Relaxed surfaces of Sc8SnGa3Ag4 (Pm-3m)

Miller indices refer to the conventional cell with roughly a = 6.8 Å. A slab's termination, or an adsorbate's site, needn't be the most stable one. Unless it was free, the lattice is the bulk crystal's, which may come from another functional.

A (110) slab (12 Ag, 9 Ga, 24 Sc and 3 Sn atoms), relaxed in r2SCAN with the first 16 atoms held:
48
Lattice="6.8235 0 0 0 9.6498 0 0 0 27.0101" pbc="T T F"
Sn 0 0 12.275
Ag 3.412 0 12.275
Sc 1.74 2.46 12.275
Sc 5.084 2.46 12.275
Ga 0 4.825 12.275
Ag 3.412 4.825 12.275
Sc 1.74 7.19 12.275
Sc 5.084 7.19 12.275
Sc 1.74 4.825 14.64
Sc 5.084 4.825 14.64
Sc 1.74 0 14.735
Sc 5.084 0 14.735
Ag 0 2.412 14.687
Ga 3.412 2.412 14.687
Ag 0 7.237 14.687
Ga 3.412 7.237 14.687
Sn 0 4.825 7.144
Ga 0 0 7.439
Sc 1.659 2.345 7.496
Sc 5.165 2.345 7.496
Sc 1.659 7.305 7.496
Sc 5.165 7.305 7.496
Ag 3.412 0 7.61
Ag 3.412 4.825 7.648
Sc 1.758 0 9.843
Sc 5.066 0 9.843
Ga 3.412 2.434 9.85
Sc 1.694 4.825 9.874
Sc 5.13 4.825 9.874
Ga 3.412 7.216 9.85
Ag 0 2.382 9.951
Ag 0 7.268 9.951
Ag 3.412 4.825 17.04
Ga 0 0 17.125
Ag 3.412 0 17.071
Sc 1.741 2.364 17.083
Sc 5.082 2.364 17.083
Sn 0 4.825 17.133
Sc 1.741 7.286 17.083
Sc 5.082 7.286 17.083
Ag 0 2.394 19.317
Ag 0 7.256 19.317
Sc 1.774 0 19.493
Sc 5.05 0 19.493
Ga 3.412 2.426 19.572
Sc 1.82 4.825 19.577
Sc 5.003 4.825 19.577
Ga 3.412 7.224 19.572

A (111) slab (12 Ag, 9 Ga, 24 Sc and 3 Sn atoms), relaxed in r2SCAN with the first 20 atoms held:
48
Lattice="9.6498 0 0 4.8249 8.357 0 0 0 26.7186" pbc="T T F"
Ag 0 0 11.39
Ag 4.825 0 11.39
Ag 2.412 4.178 11.39
Ag 7.237 4.178 11.39
Sc 2.365 1.365 12.355
Sc 7.285 1.365 12.355
Sc 4.825 5.627 12.355
Sc 9.65 5.571 12.433
Sn 4.825 2.786 13.359
Ga 9.65 2.786 13.359
Ga 7.237 6.964 13.359
Ga 12.062 6.964 13.359
Sc 0 0 14.286
Sc 7.285 4.206 14.364
Sc 12.014 4.206 14.364
Sc 9.65 8.302 14.364
Ag 2.412 1.393 15.329
Ag 7.237 1.393 15.329
Ag 4.825 5.571 15.329
Ag 9.65 5.571 15.329
Ag 4.811 2.777 7.614
Ag 12.116 6.995 7.804
Sc 0.065 0.037 8.533
Sc 4.789 0.097 8.491
Sc 2.478 4.099 8.491
Sc 7.137 4.121 8.495
Sn 9.617 5.553 9.118
Ga 2.387 1.378 9.333
Ga 7.284 1.384 9.28
Ga 4.841 5.616 9.28
Sc 4.842 2.796 10.338
Sc 9.635 2.766 10.35
Sc 7.213 6.961 10.35
Sc 12.07 6.968 10.465
Sc 9.646 2.788 16.263
Sc 7.237 6.96 16.263
Sc 4.844 2.797 16.41
Sc 12.06 6.963 16.372
Ga 4.848 0.008 17.404
Ga 2.431 4.195 17.404
Ga 7.255 4.189 17.445
Sn 14.445 8.34 17.641
Sc 2.571 1.484 18.244
Sc 7.072 1.474 18.222
Sc 4.813 5.388 18.222
Sc 9.724 5.614 18.201
Ag 9.648 2.831 18.929
Ag 7.275 6.94 18.929

A (221) slab (20 Ag, 15 Ga, 40 Sc and 5 Sn atoms), relaxed in r2SCAN with the first 28 atoms held:
80
Lattice="9.6498 0 0 4.8249 14.4747 0 0 0 26.3175" pbc="T T F"
Ga 4.825 3.217 11.464
Sn 9.65 3.217 11.464
Ag 7.237 10.454 11.464
Ag 12.062 10.454 11.464
Sc 2.46 4.857 12.044
Sc 7.19 4.857 12.044
Sc 9.65 12.11 11.999
Sc 4.825 12.078 12.089
Ag 4.825 6.433 12.601
Ag 9.65 6.433 12.601
Ga 7.237 13.671 12.601
Ga 12.062 13.671 12.601
Sc 4.825 0.788 13.114
Sc 9.65 0.756 13.204
Sc 7.19 8.01 13.159
Sc 12.11 8.01 13.159
Ag 2.412 2.412 13.739
Ag 7.237 2.412 13.739
Ga 4.825 9.65 13.739
Sn 9.65 9.65 13.739
Sc 4.825 4.069 14.273
Sc 7.19 11.29 14.319
Sc 12.11 11.29 14.319
Sc 9.65 4.037 14.364
Ga 2.412 5.629 14.876
Ga 7.237 5.629 14.876
Ag 4.825 12.866 14.876
Ag 9.65 12.866 14.876
Sc 4.825 13.896 7.62
Sc 9.65 13.745 7.68
Ga 2.413 0.817 8.045
Ga 7.237 0.817 8.045
Ag 9.65 8.091 8.203
Ag 4.825 8.13 8.368
Sc 9.65 2.367 8.529
Sc 4.825 2.343 8.626
Sc 7.34 9.649 8.68
Sc 11.96 9.649 8.68
Sn 4.825 11.235 8.859
Ga 9.65 11.296 9.081
Ag 2.429 3.936 9.351
Ag 7.22 3.936 9.351
Sc 9.65 5.677 9.711
Sc 7.239 12.841 9.737
Sc 12.06 12.841 9.737
Sc 4.825 5.623 9.79
Ga 2.424 7.201 10.203
Ga 7.226 7.201 10.203
Ag 9.65 14.422 10.418
Ag 4.825 14.458 10.456
Sc 9.65 8.806 10.826
Sc 2.468 1.559 10.907
Sc 7.182 1.559 10.907
Sc 4.825 8.858 10.938
Sc 9.65 7.19 15.437
Sc 4.825 7.256 15.43
Sc 7.224 14.449 15.401
Sc 12.076 14.449 15.401
Ag 7.267 8.877 15.886
Ag 12.033 8.877 15.886
Ga 9.65 1.583 16.137
Sn 4.825 1.685 16.268
Sc 2.29 3.257 16.579
Sc 7.36 3.257 16.579
Sc 4.825 10.494 16.606
Sc 9.65 10.537 16.628
Ag 4.825 4.87 16.957
Ag 9.65 4.976 17.073
Ga 7.228 12.071 17.262
Ga 12.072 12.071 17.262
Sc 2.392 6.539 17.701
Sc 7.258 6.539 17.701
Sc 9.65 13.495 17.738
Sc 4.825 13.572 17.667
Ag 2.379 0.644 17.991
Ag 7.271 0.644 17.991
Ga 9.65 8.085 18.251
Sn 4.825 8.097 18.555
Sc 7.367 9.693 18.676
Sc 11.933 9.693 18.676

A (100) slab (8 Ag, 6 Ga, 16 Sc and 2 Sn atoms), relaxed in r2SCAN with the first 16 atoms held:
32
Lattice="6.8235 0 0 0 6.8235 0 0 0 26.8072" pbc="T T F"
Ag 0 0 10.862
Ga 3.412 0 10.862
Ga 0 3.412 10.862
Ag 3.412 3.412 10.862
Sc 1.74 1.74 12.534
Sc 5.084 1.74 12.534
Sc 1.74 5.084 12.534
Sc 5.084 5.084 12.534
Sn 0 0 14.273
Ag 3.412 0 14.273
Ag 0 3.412 14.273
Ga 3.412 3.412 14.273
Sc 1.74 1.74 16.013
Sc 5.084 1.74 16.013
Sc 1.74 5.084 16.013
Sc 5.084 5.084 16.013
Sn 0 0 7.44
Ag 3.412 0 7.564
Ag 0 3.412 7.564
Ga 3.412 3.412 7.697
Sc 1.714 1.714 9.142
Sc 5.11 1.714 9.142
Sc 1.714 5.11 9.142
Sc 5.11 5.11 9.142
Ag 0 0 17.746
Ga 3.412 0 17.711
Ga 0 3.412 17.711
Ag 3.412 3.412 17.894
Sc 1.691 1.691 19.277
Sc 5.132 1.691 19.277
Sc 1.691 5.132 19.277
Sc 5.132 5.132 19.277

A (211) slab (16 Ag, 12 Ga, 32 Sc and 4 Sn atoms), relaxed in r2SCAN with the first 32 atoms held:
64
Lattice="9.6498 0 0 0 11.8186 0 0 0 24.7327" pbc="T T F"
Sc 4.825 4.944 10.236
Ag 0 1.97 10.291
Ag 4.825 1.97 10.291
Sc 0 4.866 10.291
Sn 0 7.879 10.291
Ga 4.825 7.879 10.291
Sc 4.825 10.814 10.346
Sc 0 10.892 10.291
Ga 2.412 0 11.684
Ga 7.237 0 11.684
Sc 2.365 2.935 11.656
Sc 7.285 2.935 11.656
Ag 2.412 5.909 11.684
Ag 7.237 5.909 11.684
Sc 2.46 8.883 11.711
Sc 7.19 8.883 11.711
Sc 0 1.004 13.021
Sc 4.825 0.926 13.077
Ga 0 3.94 13.077
Sn 4.825 3.94 13.077
Sc 0 6.875 13.132
Sc 4.825 6.953 13.077
Ag 0 9.849 13.077
Ag 4.825 9.849 13.077
Sc 2.46 10.814 14.442
Sc 7.19 10.814 14.442
Ag 2.412 1.97 14.469
Ag 7.237 1.97 14.469
Sc 2.365 4.944 14.497
Sc 7.285 4.944 14.497
Ga 2.412 7.879 14.469
Ga 7.237 7.879 14.469
Sn 4.825 0.03 7.485
Sc 0 9.011 7.53
Sc 0 2.966 7.609
Sc 4.825 3.001 7.616
Sc 4.825 8.908 7.625
Ga 0 0.063 7.705
Ag 0 5.936 7.724
Ag 4.825 5.936 7.658
Ga 2.406 4.02 8.731
Ga 7.244 4.02 8.731
Ag 2.394 10.05 8.655
Ag 7.255 10.05 8.655
Sc 2.466 6.942 8.816
Sc 7.184 6.942 8.816
Sc 2.377 1.096 8.884
Sc 7.273 1.096 8.884
Sc 0 2.863 15.859
Sc 0 8.622 15.871
Sc 4.825 8.738 15.873
Sc 4.825 2.808 15.98
Ga 4.825 11.679 16.008
Sn 0 11.656 16.143
Ag 4.825 5.61 16.249
Ag 0 5.592 16.458
Ga 2.432 3.835 17.026
Ga 7.218 3.835 17.026
Ag 2.43 9.784 16.998
Ag 7.219 9.784 16.998
Sc 2.437 6.788 17.117
Sc 7.212 6.788 17.117
Sc 2.544 0.993 17.179
Sc 7.106 0.993 17.179

A (321) slab (24 Ag, 18 Ga, 48 Sc and 6 Sn atoms), relaxed in r2SCAN with the first 32 atoms held:
96
Lattice="11.8186 0 0 3.9395 14.7403 0 0 0 25.0205" pbc="T T F"
Sc 6.875 5.223 11.097
Ga 3.94 5.264 11.133
Ag 9.849 5.264 11.133
Ag 5.909 12.635 11.133
Sc 8.805 12.635 11.133
Sn 11.819 12.635 11.133
Sc 14.832 12.635 11.133
Sc 12.823 5.306 11.17
Ag 1.97 2.632 12.045
Sc 4.944 2.643 11.991
Ga 7.879 2.632 12.045
Ga 3.94 10.002 12.045
Ag 9.849 10.002 12.045
Sc 6.875 10.055 12.027
Sc 10.814 2.622 12.1
Sc 12.823 9.95 12.063
Sc 6.875 14.699 12.921
Ga 0 0 12.957
Ag 5.909 0 12.957
Sc 8.883 0.042 12.993
Ag 1.97 7.37 12.957
Sc 4.866 7.37 12.957
Sn 7.879 7.37 12.957
Sc 10.892 7.37 12.957
Sc 4.944 12.119 13.815
Ag 5.909 4.738 13.869
Sc 8.883 4.686 13.887
Ga 11.819 4.738 13.869
Sc 2.935 4.79 13.851
Ga 7.879 12.108 13.869
Sc 10.814 12.098 13.923
Ag 13.788 12.108 13.869
Sn 3.981 8.274 7.402
Sc 10.791 0.83 7.555
Sc 6.928 8.384 7.595
Ag 9.871 8.389 7.624
Sc 12.855 8.501 7.625
Ga 7.996 0.752 7.713
Sc 5.077 1.114 7.658
Ag 2.042 0.916 7.752
Sc 13.051 13.004 8.308
Sc 5.092 5.708 8.408
Ga 7.946 5.871 8.416
Sc 10.807 5.908 8.421
Sc 6.984 13.12 8.429
Ga 4.093 13.229 8.402
Ag 2.039 5.896 8.595
Ag 10.01 13.309 8.563
Sc 8.718 3.209 9.132
Sn 11.78 3.179 9.087
Ga 7.798 10.506 9.215
Sc 10.728 10.505 9.229
Sc 4.856 10.601 9.178
Sc 2.973 3.142 9.324
Ag 5.826 3.195 9.377
Ag 13.701 10.467 9.464
Ga 3.958 0.514 10.246
Ag 9.737 0.615 10.22
Ga 11.844 7.929 10.244
Sc 8.895 7.959 10.204
Sc 0.975 0.531 10.295
Sc 6.887 0.606 10.291
Sc 3.002 7.888 10.296
Ag 5.889 7.994 10.262
Sc 0.917 2.09 14.695
Sc 6.976 2.075 14.723
Sc 2.995 9.447 14.719
Sc 8.896 9.524 14.74
Ag 9.949 1.96 14.834
Sn 3.941 2.099 14.775
Ag 6.037 9.3 14.792
Ga 11.831 9.462 14.765
Ag 10.03 6.86 15.558
Ag 6.089 14.167 15.553
Sc 12.925 6.838 15.728
Ga 4.058 6.883 15.74
Sc 9.014 14.158 15.793
Ga 11.932 14.254 15.767
Sc 7.053 6.733 15.939
Sc 14.904 14.191 15.853
Ag 1.782 4.053 16.446
Ag 9.707 11.421 16.529
Ga 7.708 4.095 16.631
Sc 4.84 4.328 16.649
Sc 10.606 4.298 16.594
Sc 6.791 11.618 16.575
Sc 12.657 11.633 16.57
Sn 3.832 11.525 16.852
Ag 5.841 1.75 17.281
Ga 11.694 1.826 17.31
Ga 7.811 9.109 17.304
Ag 13.738 9.078 17.268
Sc 2.718 1.457 17.434
Sc 8.845 1.624 17.415
Sc 5.003 8.871 17.425
Sc 10.723 8.863 17.367

A (211) slab (32 Ag, 24 Ga, 64 Sc and 8 Sn atoms), relaxed in r2SCAN:
128
Lattice="11.8186 0 0 0 19.2996 0 0 0 26.1532" pbc="T T F"
Sn 0.053 4.781 7.485
Sc 9.037 0.016 7.639
Sc 3.008 0.001 7.721
Ag 5.941 4.689 7.731
Sc 8.917 4.793 7.745
Sc 3.003 4.865 7.729
Ga 0.122 19.207 7.853
Ag 5.997 19.235 7.858
Ag 10.214 2.392 8.474
Ga 4.099 2.427 8.666
Sc 1.23 2.391 8.934
Sc 7.05 2.416 8.883
Sc 6.767 7.064 8.945
Sc 6.743 12.165 8.906
Sc 1.215 16.789 8.904
Sc 7.031 16.771 8.852
Ga 4.176 17.073 8.926
Ga 3.917 7.21 9.029
Sc 1.016 7.255 8.977
Sc 1.02 12.074 9.048
Ga 3.925 12.052 9.123
Ag 9.811 12.094 9.132
Ag 10.123 17.107 9.095
Ag 9.807 7.175 9.191
Ag 2.204 9.665 9.759
Sn 7.989 9.649 9.884
Sc 4.871 14.567 9.989
Ga 7.85 14.376 10.125
Sc 4.967 9.621 10.211
Sc 4.92 4.674 10.338
Sc 11.005 9.705 10.305
Ag 1.991 14.363 10.299
Sc 10.805 14.485 10.275
Sc 4.847 0.206 10.394
Sc 10.876 0.171 10.441
Ga 7.878 4.789 10.428
Sc 10.839 4.774 10.375
Ag 1.804 19.253 10.393
Sn 7.877 19.251 10.425
Ag 1.899 4.813 10.497
Ag 5.849 17.001 11.548
Ag 5.787 12.203 11.581
Ga 0.023 16.982 11.612
Sc 2.942 16.953 11.637
Sc 2.967 2.348 11.723
Sc 9.004 2.442 11.65
Ga 0.116 2.474 11.727
Ag 5.685 7.217 11.689
Ga 11.713 7.234 11.692
Sc 2.807 7.319 11.694
Sc 8.757 7.26 11.737
Sc 2.899 11.901 11.726
Sc 8.816 12.061 11.7
Sc 8.911 16.755 11.685
Ag 6.164 2.454 11.761
Ga 11.804 12.102 11.781
Sc 1.044 9.616 12.897
Sc 6.982 14.537 12.942
Ag 9.749 4.805 13.041
Ga 3.968 9.58 13.013
Ag 9.951 9.567 13.025
Sc 6.872 9.673 12.966
Sn 4 14.483 12.965
Sc 0.974 14.563 12.989
Ag 9.948 14.454 13.112
Ga 3.911 19.23 13.14
Ag 9.747 19.217 13.129
Sc 1.007 0.023 13.187
Sn 3.879 4.833 13.188
Sc 0.897 4.887 13.211
Sc 6.905 4.913 13.165
Sc 6.835 19.266 13.256
Sc 4.98 2.251 14.427
Ga 7.894 2.453 14.372
Sc 4.912 11.998 14.43
Ag 1.715 12.104 14.392
Ga 7.763 12.124 14.426
Sc 10.941 16.91 14.416
Sc 10.882 2.411 14.453
Sc 10.786 7.105 14.468
Sc 4.938 7.303 14.517
Ga 7.856 7.332 14.541
Sc 10.694 12.092 14.503
Ag 2.194 16.866 14.465
Ga 7.985 16.884 14.461
Sc 5.072 16.969 14.459
Ag 2.092 2.553 14.572
Ag 2.03 7.351 14.605
Sn 0.002 9.601 15.728
Sc 8.822 9.821 15.712
Ga 0.002 14.438 15.725
Ag 5.98 14.463 15.656
Sc 8.692 0.055 15.849
Ag 6.075 9.603 15.76
Sc 3.032 9.856 15.759
Sc 2.959 14.324 15.815
Sc 8.859 14.423 15.778
Ag 5.888 4.714 15.854
Sc 8.892 4.835 15.878
Sc 2.912 19.271 15.942
Ga 0.029 4.726 16.028
Sc 3.008 4.917 16.164
Sn 11.709 0 16.269
Ag 5.675 0.015 16.394
Ga 3.954 2.402 17.03
Ag 9.887 2.444 17.021
Ag 9.891 16.825 16.962
Sc 6.859 2.424 17.105
Ag 9.575 7.457 17.058
Ga 3.962 16.86 17.125
Sc 1.136 2.515 17.247
Sc 6.664 7.139 17.25
Ga 3.703 7.424 17.228
Sc 6.649 12.041 17.219
Sc 1.112 16.713 17.208
Sc 6.863 16.904 17.177
Sc 0.848 7.121 17.301
Sc 0.829 12.065 17.27
Ga 3.78 12.076 17.488
Ag 9.484 12.042 17.679
Ag 1.882 9.585 18.296
Ga 7.757 9.557 18.3
Sc 4.871 9.651 18.432
Ag 1.938 14.339 18.422
Sc 10.781 14.443 18.409
Sc 4.877 14.515 18.424
Sc 10.661 9.666 18.514
Sn 7.826 14.431 18.668
